Relaxed structures: HgGaSbTe

In HgGaSbTe, every Te atom was replaced by S or Se. Each began in the structure of HgGaSbTe, and the atoms and the lattice relaxed within its symmetry.

HgGaSbTe (R3m), relaxed in PBEsol (VASP):
{"group": "R3m", "cell": {"a": 4.434, "c": 22.108}, "sites": [["Ga", "3a", 0, 0, 0.507], ["Hg", "3a", 0, 0, 0], ["Sb", "3a", 0, 0, 0.8765], ["Te", "3a", 0, 0, 0.3872]]}

HgGaSbTe (R3m), relaxed in SG4 (VASP):
{"group": "R3m", "cell": {"a": 4.426, "c": 22.097}, "sites": [["Ga", "3a", 0, 0, 0.4931], ["Hg", "3a", 0, 0, 0.0001], ["Sb", "3a", 0, 0, 0.1236], ["Te", "3a", 0, 0, 0.6127]]}

HgGaSbTe (R3m), relaxed in rSCAN (VASP):
{"group": "R3m", "cell": {"a": 4.459, "c": 22.325}, "sites": [["Ga", "3a", 0, 0, 0.493], ["Hg", "3a", 0, 0, 0.0008], ["Sb", "3a", 0, 0, 0.1237], ["Te", "3a", 0, 0, 0.6119]]}

HgGaSbTe (R3m), relaxed in HSE06 (VASP):
{"group": "R3m", "cell": {"a": 4.457, "c": 22.184}, "sites": [["Ga", "3a", 0, 0, 0.507], ["Hg", "3a", 0, 0, 0.9998], ["Sb", "3a", 0, 0, 0.8762], ["Te", "3a", 0, 0, 0.3875]]}

HgGaSbTe (R3m), relaxed in r2SCAN50 (VASP):
{"group": "R3m", "cell": {"a": 4.383, "c": 22.004}, "sites": [["Ga", "3a", 0, 0, 0.4931], ["Hg", "3a", 0, 0, 0.0004], ["Sb", "3a", 0, 0, 0.1235], ["Te", "3a", 0, 0, 0.6123]]}

HgGaSbTe (R3m), relaxed in PBEsol+D3(BJ) (SIESTA):
{"group": "R3m", "cell": {"a": 4.387, "c": 21.666}, "sites": [["Ga", "3a", 0, 0, 0.4928], ["Hg", "3a", 0, 0, 0.9991], ["Sb", "3a", 0, 0, 0.1236], ["Te", "3a", 0, 0, 0.614]]}

HgGaSbS (R3m), relaxed in PBEsol (VASP):
{"group": "R3m", "cell": {"a": 4.262, "c": 20.628}, "sites": [["Ga", "3a", 0, 0, 0.4996], ["Hg", "3a", 0, 0, 0.0073], ["S", "3a", 0, 0, 0.3881], ["Sb", "3a", 0, 0, 0.8755]]}

HgGaSbS (R3m), relaxed in HSE06 (VASP):
{"group": "R3m", "cell": {"a": 4.291, "c": 20.718}, "sites": [["Ga", "3a", 0, 0, 0.5002], ["Hg", "3a", 0, 0, 0.0063], ["S", "3a", 0, 0, 0.389], ["Sb", "3a", 0, 0, 0.8751]]}

HgGaSbS (R3m), relaxed in r2SCAN50 (VASP):
{"group": "R3m", "cell": {"a": 4.226, "c": 20.555}, "sites": [["Ga", "3a", 0, 0, 0.4998], ["Hg", "3a", 0, 0, 0.994], ["S", "3a", 0, 0, 0.6109], ["Sb", "3a", 0, 0, 0.1246]]}

HgGaSbS (R3m), relaxed in PBEsol+D3(BJ) (SIESTA):
{"group": "R3m", "cell": {"a": 4.217, "c": 20.301}, "sites": [["Ga", "3a", 0, 0, 0.5008], ["Hg", "3a", 0, 0, 0.9903], ["S", "3a", 0, 0, 0.6146], ["Sb", "3a", 0, 0, 0.1236]]}

HgGaSbSe (R3m), relaxed in PBEsol (VASP):
{"group": "R3m", "cell": {"a": 4.328, "c": 21.211}, "sites": [["Ga", "3a", 0, 0, 0.5027], ["Hg", "3a", 0, 0, 0.0042], ["Sb", "3a", 0, 0, 0.8758], ["Se", "3a", 0, 0, 0.3878]]}

HgGaSbSe (R3m), relaxed in SG4 (VASP):
{"group": "R3m", "cell": {"a": 4.322, "c": 21.199}, "sites": [["Ga", "3a", 0, 0, 0.5027], ["Hg", "3a", 0, 0, 0.0043], ["Sb", "3a", 0, 0, 0.8758], ["Se", "3a", 0, 0, 0.3879]]}

HgGaSbSe (R3m), relaxed in rSCAN (VASP):
{"group": "R3m", "cell": {"a": 4.351, "c": 21.396}, "sites": [["Ga", "3a", 0, 0, 0.4972], ["Hg", "3a", 0, 0, 0.9967], ["Sb", "3a", 0, 0, 0.1245], ["Se", "3a", 0, 0, 0.611]]}

HgGaSbSe (R3m), relaxed in HSE06 (VASP):
{"group": "R3m", "cell": {"a": 4.355, "c": 21.275}, "sites": [["Ga", "3a", 0, 0, 0.5031], ["Hg", "3a", 0, 0, 0.0036], ["Sb", "3a", 0, 0, 0.8754], ["Se", "3a", 0, 0, 0.3884]]}

HgGaSbSe (R3m), relaxed in r2SCAN50 (VASP):
{"group": "R3m", "cell": {"a": 4.283, "c": 21.08}, "sites": [["Ga", "3a", 0, 0, 0.5029], ["Hg", "3a", 0, 0, 0.0034], ["Sb", "3a", 0, 0, 0.8756], ["Se", "3a", 0, 0, 0.3886]]}

HgGaSbSe (R3m), relaxed in PBEsol+D3(BJ) (SIESTA):
{"group": "R3m", "cell": {"a": 4.289, "c": 20.83}, "sites": [["Ga", "3a", 0, 0, 0.5027], ["Hg", "3a", 0, 0, 0.006], ["Sb", "3a", 0, 0, 0.8762], ["Se", "3a", 0, 0, 0.3857]]}

HgGaSbSe (R3m), held on the lattice of HgGaSbTe, relaxed in r2SCAN (VASP):
{"group": "R3m", "cell": {"a": 4.455, "c": 22.31}, "sites": [["Ga", "3a", 0, 0, 0.502], ["Hg", "3a", 0, 0, 0.0021], ["Sb", "3a", 0, 0, 0.8759], ["Se", "3a", 0, 0, 0.3906]]}

HgGaSbSe (R3m), held on the lattice of HgGaSbTe, relaxed in PBEsol (VASP):
{"group": "R3m", "cell": {"a": 4.434, "c": 22.109}, "sites": [["Ga", "3a", 0, 0, 0.502], ["Hg", "3a", 0, 0, 0.0033], ["Sb", "3a", 0, 0, 0.8762], ["Se", "3a", 0, 0, 0.389]]}

HgGaSbSe (R3m), held on the lattice of HgGaSbTe, relaxed in HSE06 (VASP):
{"group": "R3m", "cell": {"a": 4.457, "c": 22.183}, "sites": [["Ga", "3a", 0, 0, 0.498], ["Hg", "3a", 0, 0, 0.9971], ["Sb", "3a", 0, 0, 0.124], ["Se", "3a", 0, 0, 0.6103]]}

HgGaSbSe (R3m), held on the lattice of HgGaSbTe, relaxed in r2SCAN50 (VASP):
{"group": "R3m", "cell": {"a": 4.384, "c": 22.01}, "sites": [["Ga", "3a", 0, 0, 0.5023], ["Hg", "3a", 0, 0, 0.0022], ["Sb", "3a", 0, 0, 0.876], ["Se", "3a", 0, 0, 0.3901]]}

HgGaSbSe (R3m), held on the lattice of HgGaSbTe, relaxed in PBEsol+D3(BJ) (SIESTA):
{"group": "R3m", "cell": {"a": 4.387, "c": 21.668}, "sites": [["Ga", "3a", 0, 0, 0.5019], ["Hg", "3a", 0, 0, 0.0053], ["Sb", "3a", 0, 0, 0.877], ["Se", "3a", 0, 0, 0.3863]]}
